Relaxed structures from a DFT study of these cases:
- a single Rh adatom on α-cristobalite SiO2(101) with 4.9 single silanols per nm²
- a 2-atom Rh cluster on α-cristobalite SiO2(101) with 4.9 single silanols per nm²
- a 3-atom Rh cluster on α-cristobalite SiO2(101) with 4.9 single silanols per nm²
- a 4-atom Rh cluster on α-cristobalite SiO2(101) with 4.9 single silanols per nm²
- a 5-atom Rh cluster on α-cristobalite SiO2(101) with 4.9 single silanols per nm²
- a 6-atom Rh cluster on α-cristobalite SiO2(101) with 4.9 single silanols per nm²

They can include metastable forms and reference structures, such as a clean host or a free molecule. Learned potentials proposed many of the starting structures, and made any amorphous part.

A slab (H16O64Rh4Si32, net moment 2 μB), relaxed in r2SCAN+rVV10 with the first 40 atoms held:
116
Lattice="12.8567 0 0 -2.0524 12.6918 0 0 0 26.8" pbc="T T F"
H 7.08 2.814 2
H 3.353 5.987 2
H -0.375 9.16 2
H 8.755 12.333 2
H 1.73 0.184 2.474
H 10.859 3.357 2.474
H 7.132 6.53 2.474
H 3.405 9.703 2.474
O 5.86 1.102 3.332
O 2.133 4.275 3.332
O 11.262 7.448 3.332
O 7.535 10.621 3.332
Si 6.589 2.542 3.355
Si 2.862 5.715 3.355
Si -0.866 8.888 3.355
Si 8.264 12.061 3.355
Si 2.254 0.294 3.843
O 9.267 0.518 3.774
Si 11.383 3.467 3.843
O 5.539 3.691 3.774
Si 7.656 6.64 3.843
O 1.812 6.864 3.774
Si 3.929 9.813 3.843
O 10.941 10.037 3.774
O 0 2.816 3.898
O 9.129 5.989 3.898
O 5.402 9.162 3.898
O 1.675 12.335 3.898
Si 5.232 0.017 4.345
O 2.383 1.84 4.29
Si 1.505 3.19 4.345
O 11.512 5.013 4.29
Si 10.634 6.363 4.345
O 7.785 8.186 4.29
Si 6.907 9.536 4.345
O 4.058 11.359 4.29
O 7.806 2.578 4.414
O 4.078 5.75 4.414
O 0.351 8.923 4.414
O 9.48 12.096 4.414
Si 9.105 1.721 4.84
Si 5.38 4.888 4.845
Si 10.77 11.238 4.848
O 10.409 2.674 4.862
O 6.676 5.851 4.864
Si 1.652 8.066 4.859
O 2.953 9.023 4.865
O -0.773 12.183 4.869
O 5.294 0.626 5.836
O 1.548 3.795 5.844
O 10.691 7.025 5.813
O 6.876 10.177 5.831
O 8.897 1.131 6.317
O 5.211 4.253 6.32
O 10.487 10.68 6.337
O 1.495 7.515 6.375
O 9.246 5.34 7.184
Si 4.675 0.417 7.306
O 0.159 2.12 7.313
Si 0.936 3.539 7.313
Si 10.028 6.752 7.252
Si 6.282 10.006 7.325
O 1.785 11.714 7.316
O 5.481 8.593 7.375
O 3.645 1.635 7.587
O 9.001 7.941 7.604
O -0.081 4.745 7.657
O 5.314 11.215 7.743
Si 9.446 1.362 7.818
Si 5.75 4.501 7.825
Si 11.051 10.815 7.843
Si 1.958 7.704 7.92
O -0.326 10.17 7.861
O 10.895 0.656 7.97
O 9.659 2.935 8.14
O 7.221 3.892 8.069
O 5.847 6.087 8.093
O 3.435 7.102 8.178
Si 8.771 4.27 8.31
O 2.033 9.271 8.336
Si 1.154 10.615 8.303
O -1.655 12.357 8.316
Si 12.409 1.048 8.359
O 2.104 3.547 8.438
O 11.189 6.742 8.378
Si 4.999 7.425 8.373
O 7.515 9.985 8.37
O 5.793 0.437 8.457
O 8.393 0.723 8.827
Si 3.468 2.737 8.759
O 4.714 3.767 8.83
Si -0.348 5.893 8.768
Si 8.773 9.062 8.75
O 0.917 6.896 8.854
O 10.092 9.999 8.858
Si 5.113 12.351 8.916
O 12.536 1.763 9.818
O 8.98 4.925 9.787
O 1.068 11.263 9.826
O 5.28 7.84 9.936
H 1.072 12.226 9.932
H 9.879 4.883 10.14
O 3.315 1.944 10.176
O -0.718 5.207 10.198
H 6.197 8.034 10.191
O 8.358 8.343 10.152
H -0.242 4.405 10.438
H 8.781 7.508 10.376
O 5.064 11.841 10.404
H 12.344 1.236 10.597
H 4.028 2.038 10.812
Rh 1.778 10.243 11.632
Rh 4.008 8.387 11.665
Rh 4.122 10.754 11.727
H 5.2 8.081 12.585
Rh 2.743 9.376 13.476

A slab (H16O64Rh4Si32, net moment 4 μB), relaxed in PBEsol with the first 40 atoms held:
116
Lattice="12.8567 0 0 -2.0524 12.6918 0 0 0 26.8" pbc="T T F"
H 7.08 2.814 2
H 3.353 5.987 2
H -0.375 9.16 2
H 8.755 12.333 2
H 1.73 0.184 2.474
H 10.859 3.357 2.474
H 7.132 6.53 2.474
H 3.405 9.703 2.474
O 5.86 1.102 3.332
O 2.133 4.275 3.332
O 11.262 7.448 3.332
O 7.535 10.621 3.332
Si 6.589 2.542 3.355
Si 2.862 5.715 3.355
Si -0.866 8.888 3.355
Si 8.264 12.061 3.355
Si 2.254 0.294 3.843
O 9.267 0.518 3.774
Si 11.383 3.467 3.843
O 5.539 3.691 3.774
Si 7.656 6.64 3.843
O 1.812 6.864 3.774
Si 3.929 9.813 3.843
O 10.941 10.037 3.774
O 0 2.816 3.898
O 9.129 5.989 3.898
O 5.402 9.162 3.898
O 1.675 12.335 3.898
Si 5.232 0.017 4.345
O 2.383 1.84 4.29
Si 1.505 3.19 4.345
O 11.512 5.013 4.29
Si 10.634 6.363 4.345
O 7.785 8.186 4.29
Si 6.907 9.536 4.345
O 4.058 11.359 4.29
O 7.806 2.578 4.414
O 4.078 5.75 4.414
O 0.351 8.923 4.414
O 9.48 12.096 4.414
Si 10.776 11.233 4.849
Si 9.111 1.722 4.86
O 10.419 2.675 4.882
Si 5.379 4.89 4.872
O 6.688 5.843 4.881
Si 1.651 8.066 4.867
O 2.959 9.021 4.882
O -0.771 12.19 4.882
O 1.529 3.804 5.846
O 10.625 7.025 5.834
O 6.96 10.192 5.816
O 5.306 0.593 5.87
O 10.519 10.594 6.309
O 8.926 1.18 6.379
O 5.184 4.329 6.389
O 1.441 7.517 6.383
O 5.578 8.426 7.198
Si 0.961 3.535 7.335
O 9.319 5.297 7.272
Si 10.05 6.758 7.33
Si 6.358 9.851 7.275
O 1.835 11.618 7.335
Si 4.715 0.32 7.354
O 0.246 2.084 7.393
O 5.303 11.042 7.641
O 3.711 1.541 7.712
O -0.094 4.693 7.727
Si -1.735 10.729 7.802
Si 9.476 1.363 7.897
Si 5.718 4.506 7.921
Si 1.991 7.657 7.908
O 9.039 7.887 7.857
O -0.251 10.075 7.869
O 3.473 7.037 8.034
O 10.957 0.729 8.055
O 7.206 3.885 8.087
O -1.546 12.303 8.174
Si 12.512 0.962 8.41
O 9.593 2.908 8.371
O 2.176 3.613 8.407
Si 8.738 4.288 8.403
O 5.829 6.056 8.367
O 11.281 6.759 8.39
Si 4.999 7.454 8.377
O 2.109 9.199 8.415
O 7.523 9.904 8.376
Si 1.21 10.547 8.375
O 5.86 0.272 8.518
Si 3.449 2.698 8.818
Si -0.303 5.878 8.821
O 10.173 9.94 8.843
Si 5.198 12.162 8.801
O 8.449 0.557 8.864
O 4.741 3.671 8.924
O 1.013 6.823 8.9
Si 8.722 9.008 9.053
O 5.137 8.212 9.817
O 1.199 11.288 9.843
O 8.851 5.012 9.878
O -0.113 1.496 9.977
H 8.054 6.861 10.102
O 7.739 7.797 10.086
H 6.082 8.078 10.137
H 0.836 1.603 10.228
O 2.991 2.001 10.235
H 9.754 5.04 10.253
O -0.719 5.281 10.287
H 5.006 10.462 10.252
O 5.248 11.416 10.286
H 3.398 1.136 10.428
H 1.082 10.718 10.621
H -0.128 4.64 10.711
Rh 10.657 10.599 11.04
Rh 7.476 11.404 11.131
Rh 9.452 12.567 11.055
Rh 8.657 9.356 11.27

A slab (H16O64Rh4Si32, net moment 4 μB), relaxed in rev-vdW-DF2 with the first 40 atoms held:
116
Lattice="12.8567 0 0 -2.0524 12.6918 0 0 0 26.8" pbc="T T F"
H 7.08 2.814 2
H 3.353 5.987 2
H -0.375 9.16 2
H 8.755 12.333 2
H 1.73 0.184 2.474
H 10.859 3.357 2.474
H 7.132 6.53 2.474
H 3.405 9.703 2.474
O 5.86 1.102 3.332
O 2.133 4.275 3.332
O 11.262 7.448 3.332
O 7.535 10.621 3.332
Si 6.589 2.542 3.355
Si 2.862 5.715 3.355
Si -0.866 8.888 3.355
Si 8.264 12.061 3.355
Si 2.254 0.294 3.843
O 9.267 0.518 3.774
Si 11.383 3.467 3.843
O 5.539 3.691 3.774
Si 7.656 6.64 3.843
O 1.812 6.864 3.774
Si 3.929 9.813 3.843
O 10.941 10.037 3.774
O 0 2.816 3.898
O 9.129 5.989 3.898
O 5.402 9.162 3.898
O 1.675 12.335 3.898
Si 5.232 0.017 4.345
O 2.383 1.84 4.29
Si 1.505 3.19 4.345
O 11.512 5.013 4.29
Si 10.634 6.363 4.345
O 7.785 8.186 4.29
Si 6.907 9.536 4.345
O 4.058 11.359 4.29
O 7.806 2.578 4.414
O 4.078 5.75 4.414
O 0.351 8.923 4.414
O 9.48 12.096 4.414
Si 9.109 1.718 4.865
O 10.42 2.675 4.892
Si 5.378 4.887 4.876
O 6.689 5.844 4.892
Si 1.648 8.062 4.87
O 2.96 9.02 4.893
Si 10.775 11.23 4.856
O -0.769 12.191 4.892
O 1.533 3.82 5.845
O 10.633 7.031 5.835
O 6.952 10.194 5.824
O 5.298 0.616 5.864
O 10.516 10.583 6.315
O 8.92 1.147 6.376
O 5.176 4.302 6.384
O 1.423 7.486 6.376
O 5.59 8.426 7.228
Si 4.692 0.335 7.343
Si 0.947 3.545 7.327
O 9.319 5.3 7.278
Si 10.046 6.769 7.33
Si 6.354 9.864 7.292
O 1.844 11.61 7.317
O 0.238 2.083 7.358
O 3.66 1.537 7.705
O -0.121 4.698 7.719
O 5.284 11.048 7.661
O 9.025 7.904 7.833
Si -1.726 10.711 7.808
Si 9.489 1.33 7.891
Si 5.736 4.473 7.91
Si 2.006 7.623 7.892
O -0.239 10.051 7.869
O 10.966 0.67 8.043
O 3.485 6.979 7.981
O 7.223 3.836 8.054
O -1.524 12.292 8.176
O 9.638 2.887 8.334
O 5.865 6.029 8.345
Si 12.522 0.952 8.378
O 2.154 3.616 8.418
Si 8.755 4.253 8.387
O 11.272 6.773 8.404
Si 5.002 7.411 8.369
O 2.147 9.176 8.372
O 7.52 9.932 8.4
Si 1.235 10.521 8.355
O 5.845 0.315 8.505
Si 3.433 2.7 8.821
Si -0.31 5.881 8.826
Si 5.17 12.187 8.811
O 8.451 0.553 8.873
O 4.745 3.652 8.918
O 1.022 6.811 8.903
O 10.176 9.942 8.858
Si 8.724 9.014 9.054
O 5.06 8.132 9.838
O 1.246 11.247 9.834
O 8.844 4.947 9.88
O -0.144 1.49 9.951
H 8.055 6.855 10.095
O 7.741 7.788 10.074
H 0.792 1.605 10.23
H 5.981 8.047 10.201
O 2.989 2.017 10.253
H 9.728 4.947 10.294
O -0.714 5.272 10.296
H 4.836 10.554 10.326
O 5.176 11.474 10.313
H 3.446 1.195 10.504
H 1.096 10.677 10.606
H -0.08 4.7 10.752
Rh 10.672 10.621 11.158
Rh 7.45 11.375 11.243
Rh 9.422 12.586 11.173
Rh 8.671 9.331 11.309

A slab (H16O64Rh4Si32), relaxed in PBEsol with the first 40 atoms held:
116
Lattice="12.8567 0 0 -2.0524 12.6918 0 0 0 26.8" pbc="T T F"
H 7.08 2.814 2
H 3.353 5.987 2
H -0.375 9.16 2
H 8.755 12.333 2
H 1.73 0.184 2.474
H 10.859 3.357 2.474
H 7.132 6.53 2.474
H 3.405 9.703 2.474
O 5.86 1.102 3.332
O 2.133 4.275 3.332
O 11.262 7.448 3.332
O 7.535 10.621 3.332
Si 6.589 2.542 3.355
Si 2.862 5.715 3.355
Si -0.866 8.888 3.355
Si 8.264 12.061 3.355
Si 2.254 0.294 3.843
O 9.267 0.518 3.774
Si 11.383 3.467 3.843
O 5.539 3.691 3.774
Si 7.656 6.64 3.843
O 1.812 6.864 3.774
Si 3.929 9.813 3.843
O 10.941 10.037 3.774
O 0 2.816 3.898
O 9.129 5.989 3.898
O 5.402 9.162 3.898
O 1.675 12.335 3.898
Si 5.232 0.017 4.345
O 2.383 1.84 4.29
Si 1.505 3.19 4.345
O 11.512 5.013 4.29
Si 10.634 6.363 4.345
O 7.785 8.186 4.29
Si 6.907 9.536 4.345
O 4.058 11.359 4.29
O 7.806 2.578 4.414
O 4.078 5.75 4.414
O 0.351 8.923 4.414
O 9.48 12.096 4.414
Si 9.109 1.716 4.875
O 10.413 2.678 4.881
Si 5.376 4.897 4.858
O 6.694 5.838 4.886
Si 1.646 8.064 4.855
O 2.961 9.012 4.884
Si 10.783 11.237 4.87
O -0.768 12.195 4.878
O 5.224 0.653 5.846
O 1.554 3.864 5.807
O 6.993 10.139 5.843
O 10.682 6.955 5.861
O 1.375 7.484 6.347
O 8.936 1.172 6.399
O 5.127 4.375 6.381
O 10.606 10.678 6.383
O 0.201 2.07 7.194
Si 4.674 0.334 7.342
Si 0.944 3.508 7.252
O 5.741 8.344 7.308
Si 6.42 9.821 7.323
O 1.888 11.581 7.306
O 9.366 5.258 7.384
Si 10.123 6.695 7.358
O -0.141 4.658 7.635
O 9.099 7.878 7.75
O 5.319 10.963 7.654
O 3.624 1.477 7.821
O 3.526 7.024 7.785
Si 2.04 7.64 7.818
Si 9.439 1.282 7.948
O 7.185 3.87 7.946
Si 5.697 4.48 7.888
Si -1.701 10.849 7.911
O 10.954 0.743 8.126
O -0.232 10.194 8.074
O 2.151 3.585 8.319
O 2.142 9.166 8.311
O -1.568 12.407 8.34
O 5.909 0.355 8.392
Si 12.507 1.099 8.39
Si 8.687 4.232 8.435
Si 4.968 7.433 8.414
O 7.59 9.907 8.437
Si 1.304 10.553 8.432
O 9.478 2.823 8.476
O 5.741 5.978 8.547
O 11.334 6.707 8.456
Si -0.221 5.808 8.765
Si 5.113 12.1 8.799
O 8.468 0.385 8.886
Si 3.385 2.684 8.881
O 4.758 3.603 8.907
O 1.111 6.755 8.85
Si 8.899 9.044 8.88
O 10.151 10.071 8.906
O -0.13 1.877 9.819
O 4.984 8.247 9.82
O 8.73 4.988 9.886
O 1.428 11.166 9.927
H 0.774 1.804 10.196
H 4.945 10.41 10.239
O 4.746 11.372 10.211
H -0.403 4.163 10.328
O -0.189 5.118 10.267
H 2.328 11.33 10.268
O 3.004 2.155 10.364
H 8.558 7.446 10.401
O 8.733 8.402 10.356
Rh 4.466 5.187 10.559
H 4.698 7.581 10.58
H 8.532 4.464 10.678
Rh 2.057 5.58 10.709
H 3.04 2.985 10.976
Rh 3.562 6.795 12.148
Rh 3.253 4.484 12.534

A slab (H16O64Rh4Si32), relaxed in rev-vdW-DF2 with the first 40 atoms held:
116
Lattice="12.8567 0 0 -2.0524 12.6918 0 0 0 26.8" pbc="T T F"
H 7.08 2.814 2
H 3.353 5.987 2
H -0.375 9.16 2
H 8.755 12.333 2
H 1.73 0.184 2.474
H 10.859 3.357 2.474
H 7.132 6.53 2.474
H 3.405 9.703 2.474
O 5.86 1.102 3.332
O 2.133 4.275 3.332
O 11.262 7.448 3.332
O 7.535 10.621 3.332
Si 6.589 2.542 3.355
Si 2.862 5.715 3.355
Si -0.866 8.888 3.355
Si 8.264 12.061 3.355
Si 2.254 0.294 3.843
O 9.267 0.518 3.774
Si 11.383 3.467 3.843
O 5.539 3.691 3.774
Si 7.656 6.64 3.843
O 1.812 6.864 3.774
Si 3.929 9.813 3.843
O 10.941 10.037 3.774
O 0 2.816 3.898
O 9.129 5.989 3.898
O 5.402 9.162 3.898
O 1.675 12.335 3.898
Si 5.232 0.017 4.345
O 2.383 1.84 4.29
Si 1.505 3.19 4.345
O 11.512 5.013 4.29
Si 10.634 6.363 4.345
O 7.785 8.186 4.29
Si 6.907 9.536 4.345
O 4.058 11.359 4.29
O 7.806 2.578 4.414
O 4.078 5.75 4.414
O 0.351 8.923 4.414
O 9.48 12.096 4.414
Si 9.106 1.714 4.878
O 10.415 2.677 4.892
Si 5.375 4.893 4.864
O 6.694 5.839 4.896
Si 1.646 8.062 4.862
O 2.963 9.012 4.893
Si 10.78 11.233 4.874
O -0.766 12.193 4.889
O 5.242 0.659 5.844
O 1.549 3.857 5.819
O 6.986 10.165 5.839
O 10.676 6.972 5.858
O 8.912 1.146 6.392
O 5.125 4.341 6.379
O 1.38 7.469 6.353
O 10.583 10.649 6.377
O 0.204 2.061 7.216
Si 4.671 0.336 7.332
Si 0.941 3.508 7.273
O 5.734 8.354 7.278
Si 6.408 9.839 7.318
O 1.901 11.57 7.296
O 9.367 5.248 7.367
Si 10.108 6.7 7.351
O -0.148 4.655 7.669
O 5.299 10.973 7.671
O 3.601 1.48 7.773
O 3.537 6.981 7.799
Si 2.054 7.62 7.825
O 9.059 7.866 7.751
Si 9.454 1.256 7.93
O 7.204 3.81 7.932
Si 5.719 4.447 7.881
Si -1.691 10.807 7.897
O -0.219 10.138 8.014
O 10.959 0.668 8.064
O 2.179 9.153 8.31
O -1.538 12.371 8.317
O 5.892 0.374 8.405
Si 12.504 1.046 8.376
O 9.541 2.806 8.436
O 2.143 3.578 8.359
Si 8.708 4.198 8.413
O 11.324 6.729 8.447
Si 5.001 7.402 8.379
O 7.582 9.921 8.434
Si 1.307 10.527 8.408
O 5.801 5.962 8.496
Si -0.235 5.827 8.786
Si 5.103 12.123 8.813
O 8.468 0.397 8.894
Si 3.395 2.664 8.868
O 4.761 3.596 8.908
O 1.113 6.755 8.864
Si 8.883 9.041 8.882
O 10.164 10.037 8.908
O -0.199 1.786 9.836
O 5.03 8.205 9.797
O 8.744 4.944 9.875
O 1.358 11.15 9.907
O 4.74 11.415 10.241
H 0.67 1.679 10.27
O 3.074 2.058 10.342
O -0.236 5.173 10.304
H 4.978 10.47 10.314
H 2.227 11.351 10.297
H -0.529 4.249 10.409
H 8.443 7.479 10.431
O 8.709 8.41 10.367
H 4.749 7.59 10.566
H 8.533 4.421 10.664
Rh 4.509 5.143 10.685
Rh 2.087 5.585 10.812
H 3.14 2.802 11.019
Rh 3.623 6.774 12.29
Rh 3.247 4.449 12.659

A slab (H16O64Rh5Si32, net moment 3 μB), relaxed in r2SCAN+rVV10 with the first 40 atoms held:
117
Lattice="12.8567 0 0 -2.0524 12.6918 0 0 0 26.8" pbc="T T F"
H 7.08 2.814 2
H 3.353 5.987 2
H -0.375 9.16 2
H 8.755 12.333 2
H 1.73 0.184 2.474
H 10.859 3.357 2.474
H 7.132 6.53 2.474
H 3.405 9.703 2.474
O 5.86 1.102 3.332
O 2.133 4.275 3.332
O 11.262 7.448 3.332
O 7.535 10.621 3.332
Si 6.589 2.542 3.355
Si 2.862 5.715 3.355
Si -0.866 8.888 3.355
Si 8.264 12.061 3.355
Si 2.254 0.294 3.843
O 9.267 0.518 3.774
Si 11.383 3.467 3.843
O 5.539 3.691 3.774
Si 7.656 6.64 3.843
O 1.812 6.864 3.774
Si 3.929 9.813 3.843
O 10.941 10.037 3.774
O 0 2.816 3.898
O 9.129 5.989 3.898
O 5.402 9.162 3.898
O 1.675 12.335 3.898
Si 5.232 0.017 4.345
O 2.383 1.84 4.29
Si 1.505 3.19 4.345
O 11.512 5.013 4.29
Si 10.634 6.363 4.345
O 7.785 8.186 4.29
Si 6.907 9.536 4.345
O 4.058 11.359 4.29
O 7.806 2.578 4.414
O 4.078 5.75 4.414
O 0.351 8.923 4.414
O 9.48 12.096 4.414
Si 9.106 1.718 4.849
Si 5.381 4.894 4.849
O 10.407 2.676 4.866
O 6.68 5.852 4.864
Si 1.646 8.064 4.853
O 2.953 9.016 4.865
Si 10.777 11.236 4.851
O -0.774 12.191 4.865
O 5.247 0.62 5.848
O 1.534 3.818 5.833
O 10.637 7.025 5.816
O 6.971 10.185 5.819
O 8.91 1.129 6.342
O 5.219 4.316 6.349
O 1.423 7.484 6.343
O 10.558 10.651 6.336
O 5.385 8.625 7.205
Si 4.601 0.407 7.313
O 0.064 2.17 7.251
Si 0.87 3.573 7.281
O 9.229 5.383 7.281
Si 9.998 6.81 7.279
Si 6.284 9.974 7.253
O 1.729 11.705 7.335
O 3.646 1.666 7.649
O -0.129 4.795 7.621
O 8.973 7.998 7.638
O 5.304 11.222 7.557
Si 9.432 1.362 7.856
Si 5.721 4.616 7.862
Si 1.928 7.687 7.869
Si 11.061 10.851 7.862
O 3.401 7.045 8.039
O -0.34 10.181 8.046
O 10.885 0.711 8.086
O 7.169 3.962 8.127
O 5.835 6.206 8.122
O 9.564 2.934 8.185
O 2.07 9.252 8.243
O -1.622 12.421 8.216
Si 4.917 7.517 8.285
O 5.764 0.384 8.446
Si 12.431 1.088 8.36
O 2.018 3.551 8.422
Si 8.724 4.295 8.363
O 11.189 6.817 8.368
O 7.388 9.905 8.425
Si 1.178 10.598 8.393
Si 5.093 12.296 8.744
Si 3.394 2.788 8.788
O 4.611 3.886 8.806
Si -0.376 5.933 8.751
Si 8.753 9.101 8.82
O 9.992 10.143 8.836
O 8.376 0.642 8.853
O 0.915 6.901 8.854
O -0.241 1.732 9.842
O 5.109 8.213 9.773
O 9.007 4.879 9.874
H 5.11 9.178 9.868
O 1.223 11.172 9.904
H 9.933 5.02 10.134
O 4.94 11.448 10.137
O -0.794 5.236 10.163
H 0.564 1.51 10.321
O 3.246 2.13 10.257
O 8.645 8.454 10.284
H 2.059 11.457 10.282
H -0.305 4.461 10.457
H 7.941 7.81 10.519
H 3.967 2.292 10.905
H 5.486 11.714 10.881
Rh 4.995 4.523 10.973
Rh 5.754 6.856 11.365
Rh 7.471 5.062 11.489
Rh 6.357 3.005 12.373
Rh 5.728 5.221 13.185

A slab (H16O64Rh5Si32, net moment 7 μB), relaxed in r2SCAN+rVV10 with the first 40 atoms held:
117
Lattice="12.8567 0 0 -2.0524 12.6918 0 0 0 26.8" pbc="T T F"
H 7.08 2.814 2
H 3.353 5.987 2
H -0.375 9.16 2
H 8.755 12.333 2
H 1.73 0.184 2.474
H 10.859 3.357 2.474
H 7.132 6.53 2.474
H 3.405 9.703 2.474
O 5.86 1.102 3.332
O 2.133 4.275 3.332
O 11.262 7.448 3.332
O 7.535 10.621 3.332
Si 6.589 2.542 3.355
Si 2.862 5.715 3.355
Si -0.866 8.888 3.355
Si 8.264 12.061 3.355
Si 2.254 0.294 3.843
O 9.267 0.518 3.774
Si 11.383 3.467 3.843
O 5.539 3.691 3.774
Si 7.656 6.64 3.843
O 1.812 6.864 3.774
Si 3.929 9.813 3.843
O 10.941 10.037 3.774
O 0 2.816 3.898
O 9.129 5.989 3.898
O 5.402 9.162 3.898
O 1.675 12.335 3.898
Si 5.232 0.017 4.345
O 2.383 1.84 4.29
Si 1.505 3.19 4.345
O 11.512 5.013 4.29
Si 10.634 6.363 4.345
O 7.785 8.186 4.29
Si 6.907 9.536 4.345
O 4.058 11.359 4.29
O 7.806 2.578 4.414
O 4.078 5.75 4.414
O 0.351 8.923 4.414
O 9.48 12.096 4.414
Si 9.098 1.716 4.844
Si 5.381 4.895 4.841
Si 10.777 11.239 4.849
O 10.404 2.668 4.869
O 6.681 5.852 4.862
Si 1.651 8.065 4.857
O 2.954 9.02 4.863
O -0.773 12.188 4.865
O 5.233 0.665 5.829
O 1.561 3.8 5.841
O 10.639 6.995 5.83
O 6.981 10.181 5.816
O 8.85 1.109 6.326
O 5.212 4.311 6.328
O 10.558 10.659 6.34
O 1.465 7.513 6.367
O 5.495 8.519 7.194
Si 6.303 9.918 7.245
Si 4.634 0.441 7.313
O 0.117 2.146 7.257
Si 0.935 3.547 7.311
O 9.261 5.322 7.318
Si 10.021 6.752 7.294
O 1.799 11.705 7.292
O -0.093 4.771 7.613
O 5.296 11.132 7.563
O 8.994 7.94 7.662
Si 9.422 1.297 7.819
O 3.688 1.652 7.759
Si 5.682 4.555 7.85
Si 1.962 7.704 7.9
Si 11.081 10.861 7.857
O 10.886 0.664 7.96
O -0.303 10.228 8.022
O 7.156 3.923 8.098
O 3.444 7.104 8.108
O 9.532 2.859 8.2
O 5.853 6.126 8.214
Si 12.399 1.092 8.348
Si 4.99 7.482 8.338
O 2.07 9.268 8.305
O -1.65 12.414 8.26
O 5.846 0.4 8.386
Si 8.705 4.232 8.379
O 11.215 6.787 8.382
O 7.442 9.922 8.392
Si 1.216 10.638 8.361
O 2.042 3.559 8.477
Si -0.336 5.898 8.743
O 4.557 3.894 8.792
Si 8.776 9.098 8.775
O 10.059 10.074 8.837
Si 5.062 12.191 8.759
O 8.435 0.485 8.857
O 0.935 6.893 8.856
Si 3.33 2.667 9.014
O 12.425 1.733 9.836
O 5.209 8.181 9.799
O 1.251 11.32 9.846
H 2.468 0.478 9.869
O 9.013 4.845 9.893
O 2.211 1.413 9.956
H 9.962 4.933 10.104
H 0.49 1.675 10.176
O -0.759 5.189 10.155
H 6.086 8.081 10.193
O 8.421 8.467 10.233
H 4.988 10.461 10.182
O 4.785 11.406 10.152
H 2.113 11.467 10.255
H -0.353 4.34 10.362
H 9.105 8.002 10.719
Rh 8.378 1.53 10.888
Rh 5.333 4.029 10.888
Rh 3.641 2.322 11.205
Rh 7.692 3.869 11.461
Rh 6.133 1.827 11.613

A slab (H16O64Rh5Si32, net moment 3 μB), relaxed in r2SCAN+rVV10 with the first 40 atoms held:
117
Lattice="12.8567 0 0 -2.0524 12.6918 0 0 0 26.8" pbc="T T F"
H 7.08 2.814 2
H 3.353 5.987 2
H -0.375 9.16 2
H 8.755 12.333 2
H 1.73 0.184 2.474
H 10.859 3.357 2.474
H 7.132 6.53 2.474
H 3.405 9.703 2.474
O 5.86 1.102 3.332
O 2.133 4.275 3.332
O 11.262 7.448 3.332
O 7.535 10.621 3.332
Si 6.589 2.542 3.355
Si 2.862 5.715 3.355
Si -0.866 8.888 3.355
Si 8.264 12.061 3.355
Si 2.254 0.294 3.843
O 9.267 0.518 3.774
Si 11.383 3.467 3.843
O 5.539 3.691 3.774
Si 7.656 6.64 3.843
O 1.812 6.864 3.774
Si 3.929 9.813 3.843
O 10.941 10.037 3.774
O 0 2.816 3.898
O 9.129 5.989 3.898
O 5.402 9.162 3.898
O 1.675 12.335 3.898
Si 5.232 0.017 4.345
O 2.383 1.84 4.29
Si 1.505 3.19 4.345
O 11.512 5.013 4.29
Si 10.634 6.363 4.345
O 7.785 8.186 4.29
Si 6.907 9.536 4.345
O 4.058 11.359 4.29
O 7.806 2.578 4.414
O 4.078 5.75 4.414
O 0.351 8.923 4.414
O 9.48 12.096 4.414
Si 1.652 8.065 4.847
Si 10.783 11.239 4.849
Si 9.099 1.718 4.853
O 10.407 2.668 4.864
Si 5.376 4.891 4.85
O 6.68 5.846 4.863
O 2.952 9.022 4.864
O -0.775 12.197 4.862
O 5.248 0.686 5.811
O 1.559 3.822 5.827
O 10.623 6.973 5.848
O 6.943 10.184 5.818
O 8.864 1.145 6.345
O 5.16 4.314 6.338
O 1.467 7.477 6.341
O 10.635 10.645 6.345
O 0.021 2.233 7.239
O 5.561 8.479 7.246
Si 4.623 0.447 7.273
Si 0.902 3.592 7.274
O 9.272 5.29 7.349
Si 10.026 6.719 7.328
Si 6.314 9.911 7.272
O 1.828 11.697 7.253
O -0.087 4.83 7.592
O 5.265 11.086 7.626
O 3.581 1.61 7.654
O 9.005 7.908 7.733
Si 2.013 7.688 7.85
Si 9.392 1.3 7.867
Si 5.685 4.483 7.86
Si -1.699 10.911 7.856
O 10.866 0.655 7.983
O 7.146 3.814 8.007
O 3.478 7.053 8.048
O -0.229 10.289 8.102
O -1.618 12.493 8.145
O 5.859 6.046 8.248
O 2.152 9.255 8.202
Si 12.376 1.113 8.29
O 9.53 2.851 8.298
Si 1.323 10.625 8.346
O 5.819 0.455 8.357
O 2.029 3.542 8.423
Si 8.658 4.214 8.402
O 11.225 6.751 8.42
Si 5.021 7.417 8.35
O 7.501 9.957 8.367
Si 5.038 12.237 8.743
Si 3.38 2.726 8.827
O 4.63 3.754 8.832
Si -0.279 5.933 8.752
O 0.972 6.95 8.848
Si 8.805 9.106 8.802
O 10.115 10.09 8.802
O 8.394 0.489 8.85
O 12.536 1.751 9.799
O 5.188 8.092 9.825
O 1.645 11.234 9.846
H -0.419 2.703 9.943
O 8.654 4.811 9.903
O -0.464 5.104 10.148
H 2.583 11.385 10.073
O 4.6 11.528 10.15
O 3.275 2.09 10.296
H 9.45 5.2 10.271
H 5.994 7.869 10.304
O 8.596 8.494 10.286
H 4.986 10.669 10.352
H 2.664 1.35 10.508
H -0.087 5.468 10.952
H 8.762 9.137 11.016
Rh 10.771 10.533 10.953
Rh 0.083 11.723 11.288
Rh 0.051 0.363 11.502
Rh 9.076 11.565 12.429
Rh -1.456 11.355 13.153
